Relaxed surfaces of TiPt5Si (P4/mmm)

Miller indices refer to the conventional cell with roughly a = 3.9 Å, c = 6.8 Å. A slab's termination, or an adsorbate's site, needn't be the most stable one. Unless it was free, the lattice is the bulk crystal's, which may come from another functional.

A (001) slab (20 Pt, 4 Si and 4 Ti atoms), relaxed in LDA:
28
Lattice="5.525 0 0 0 5.525 0 0 0 28.2019" pbc="T T F"
Si 2.762 0 7.614
Pt 1.346 1.417 8.824
Pt 4.179 1.417 8.824
Pt 1.346 4.108 8.824
Pt 4.179 4.108 8.824
Ti 0 0 10.673
Pt 2.762 0 10.71
Pt 0 2.762 10.721
Ti 2.762 2.762 10.673
Pt 1.383 1.379 12.642
Pt 4.142 1.379 12.642
Pt 1.383 4.146 12.642
Pt 4.142 4.146 12.642
Si 2.762 0 14.11
Si 0 2.762 14.092
Pt 1.379 1.383 15.56
Pt 4.146 1.383 15.56
Pt 1.379 4.142 15.56
Pt 4.146 4.142 15.56
Ti 0 0 17.529
Pt 2.762 0 17.481
Pt 0 2.762 17.492
Ti 2.762 2.762 17.529
Pt 1.417 1.346 19.378
Pt 4.108 1.346 19.378
Pt 1.417 4.179 19.378
Pt 4.108 4.179 19.378
Si 0 2.762 20.588

A (001) slab (10 Pt, 2 Si and 2 Ti atoms), relaxed in LDA with the first 7 atoms held:
14
Lattice="3.9068 0 0 0 3.9068 0 0 0 26.7397" pbc="T T F"
Ti 0 0 10.725
Pt 1.953 1.953 10.725
Pt 1.953 0 12.639
Pt 0 1.953 12.639
Si 1.953 1.953 14.101
Pt 1.953 0 15.563
Pt 0 1.953 15.563
Si 1.953 1.953 7.418
Pt 1.953 0 8.78
Pt 0 1.953 8.78
Ti 0 0 17.546
Pt 1.953 1.953 17.503
Pt 1.953 0 19.297
Pt 0 1.953 19.297

A (112) slab (25 Pt, 5 Si and 5 Ti atoms), relaxed in LDA:
35
Lattice="5.525 0 0 0 8.7236 0 0 0 23.537" pbc="T T F"
Pt 1.413 2.874 7.387
Pt 4.112 2.874 7.387
Si 0 0.81 7.464
Pt 2.762 5.139 7.485
Ti 0 5.178 7.666
Pt 1.353 7.516 7.665
Pt 4.172 7.516 7.665
Pt 1.379 1.084 9.469
Pt 4.146 1.084 9.469
Ti 2.762 3.46 9.559
Si 2.762 7.819 9.567
Pt 0 3.427 9.666
Pt 1.388 5.8 9.819
Pt 4.137 5.8 9.819
Pt 1.387 8.098 11.591
Pt 4.138 8.098 11.591
Ti 0 1.725 11.769
Pt 2.762 1.725 11.769
Si 0 6.087 11.769
Pt 1.387 4.076 11.946
Pt 4.138 4.076 11.946
Pt 1.388 6.374 13.718
Pt 4.137 6.374 13.718
Pt 0 0.023 13.871
Si 2.762 4.355 13.97
Ti 2.762 8.713 13.978
Pt 1.379 2.367 14.068
Pt 4.146 2.367 14.068
Pt 1.353 4.658 15.872
Pt 4.172 4.658 15.872
Ti 0 6.996 15.871
Si 0 2.641 16.073
Pt 2.762 7.035 16.052
Pt 1.413 0.576 16.15
Pt 4.112 0.576 16.15

A (113) slab (60 Pt, 12 Si and 12 Ti atoms), relaxed in LDA:
84
Lattice="5.525 0 0 0 21.3783 0 0 0 25.1683" pbc="T T F"
Si 0 0.299 7.509
Pt 1.451 2.112 7.64
Pt 4.074 2.112 7.64
Pt 1.381 12.768 7.744
Pt 4.144 12.768 7.744
Pt 2.762 4.282 8.233
Pt 0 14.92 8.216
Ti 0 4.26 8.408
Ti 2.762 14.89 8.451
Pt 1.348 6.517 8.867
Pt 4.177 6.517 8.867
Pt 1.407 17.152 8.872
Pt 4.118 17.152 8.872
Si 0 8.518 9.026
Si 2.762 19.115 9.032
Pt 1.398 10.496 9.339
Pt 4.127 10.496 9.339
Pt 1.407 21.122 9.288
Pt 4.118 21.122 9.288
Ti 2.762 2.142 9.908
Ti 0 12.765 9.886
Pt 0 2.035 9.981
Pt 2.762 12.698 10.023
Pt 1.385 4.365 10.624
Pt 4.14 4.365 10.624
Pt 1.37 15.038 10.658
Pt 4.155 15.038 10.658
Si 2.762 6.409 10.783
Si 0 17.073 10.807
Pt 1.378 8.391 11.067
Pt 4.147 8.391 11.067
Pt 1.379 19.079 11.083
Pt 4.145 19.079 11.083
Pt 0 10.64 11.715
Ti 2.762 10.631 11.713
Ti 0 21.333 11.726
Pt 2.762 21.346 11.677
Pt 1.382 2.228 12.342
Pt 4.143 2.228 12.342
Pt 1.377 12.916 12.373
Pt 4.148 12.916 12.373
Si 0 4.26 12.578
Si 2.762 14.936 12.59
Pt 1.386 6.281 12.796
Pt 4.139 6.281 12.796
Pt 1.38 16.968 12.826
Pt 4.145 16.968 12.826
Ti 2.762 19.242 13.442
Ti 0 8.566 13.455
Pt 2.762 8.557 13.453
Pt 0 19.229 13.491
Pt 1.383 0.118 14.085
Pt 4.142 0.118 14.085
Pt 1.385 10.806 14.102
Pt 4.14 10.806 14.102
Si 2.762 2.124 14.361
Si 0 12.788 14.386
Pt 1.393 4.158 14.51
Pt 4.132 4.158 14.51
Pt 1.378 14.832 14.544
Pt 4.147 14.832 14.544
Pt 0 6.499 15.145
Pt 2.762 17.162 15.188
Ti 2.762 6.431 15.282
Ti 0 17.055 15.26
Pt 1.364 8.701 15.83
Pt 4.161 8.701 15.83
Pt 1.356 19.453 15.88
Pt 4.169 19.453 15.88
Si 0 0.082 16.136
Si 2.762 10.678 16.142
Pt 1.356 2.045 16.296
Pt 4.169 2.045 16.296
Pt 1.415 12.68 16.301
Pt 4.11 12.68 16.301
Ti 0 4.307 16.717
Ti 2.762 14.937 16.76
Pt 0 14.914 16.935
Pt 2.762 4.276 16.952
Pt 1.381 6.429 17.424
Pt 4.144 6.429 17.424
Pt 1.311 17.084 17.528
Pt 4.214 17.084 17.528
Si 2.762 18.897 17.659

A (111) slab (50 Pt, 10 Si and 10 Ti atoms), relaxed in LDA:
70
Lattice="5.525 0 0 0 14.5886 0 0 0 27.4836" pbc="T T F"
Si 0 1.883 7.543
Pt 1.382 0.122 8.13
Pt 4.143 0.122 8.13
Pt 1.442 7.479 8.253
Pt 4.083 7.479 8.253
Pt 0 5.231 8.638
Pt 2.762 12.42 8.645
Ti 2.762 5.303 8.834
Ti 0 12.49 8.782
Pt 1.386 2.97 9.089
Pt 4.139 2.97 9.089
Pt 1.426 10.209 9.121
Pt 4.099 10.209 9.121
Si 2.762 1.067 9.845
Si 0 8.406 9.883
Pt 1.371 6.469 10.735
Pt 4.154 6.469 10.735
Pt 1.388 13.748 10.663
Pt 4.137 13.748 10.663
Ti 0 4.164 11.09
Ti 2.762 11.414 11.075
Pt 2.762 4.157 11.195
Pt 0 11.423 11.153
Pt 1.386 1.867 11.71
Pt 4.139 1.867 11.71
Pt 1.379 9.147 11.751
Pt 4.146 9.147 11.751
Si 0 14.581 12.447
Si 2.762 7.293 12.518
Pt 1.381 5.396 13.225
Pt 4.144 5.396 13.225
Pt 1.376 12.681 13.171
Pt 4.149 12.681 13.171
Pt 0 3.109 13.742
Ti 2.762 3.109 13.742
Ti 0 10.404 13.742
Pt 2.762 10.404 13.742
Pt 1.381 0.823 14.259
Pt 4.144 0.823 14.259
Pt 1.376 8.127 14.313
Pt 4.149 8.127 14.313
Si 0 6.227 15.037
Si 2.762 13.514 14.966
Pt 1.379 11.66 15.733
Pt 4.146 11.66 15.733
Pt 1.386 4.352 15.773
Pt 4.139 4.352 15.773
Pt 2.762 2.062 16.289
Pt 0 9.385 16.33
Ti 0 2.055 16.393
Ti 2.762 9.393 16.408
Pt 1.371 14.338 16.748
Pt 4.154 14.338 16.748
Pt 1.388 7.059 16.82
Pt 4.137 7.059 16.82
Si 2.762 5.151 17.639
Si 0 12.401 17.601
Pt 1.386 3.249 18.394
Pt 4.139 3.249 18.394
Pt 1.426 10.598 18.362
Pt 4.099 10.598 18.362
Ti 2.762 0.916 18.65
Ti 0 8.317 18.702
Pt 0 0.988 18.846
Pt 2.762 8.387 18.838
Pt 1.442 13.328 19.23
Pt 4.083 13.328 19.23
Pt 1.382 6.096 19.353
Pt 4.143 6.096 19.353
Si 0 4.336 19.94
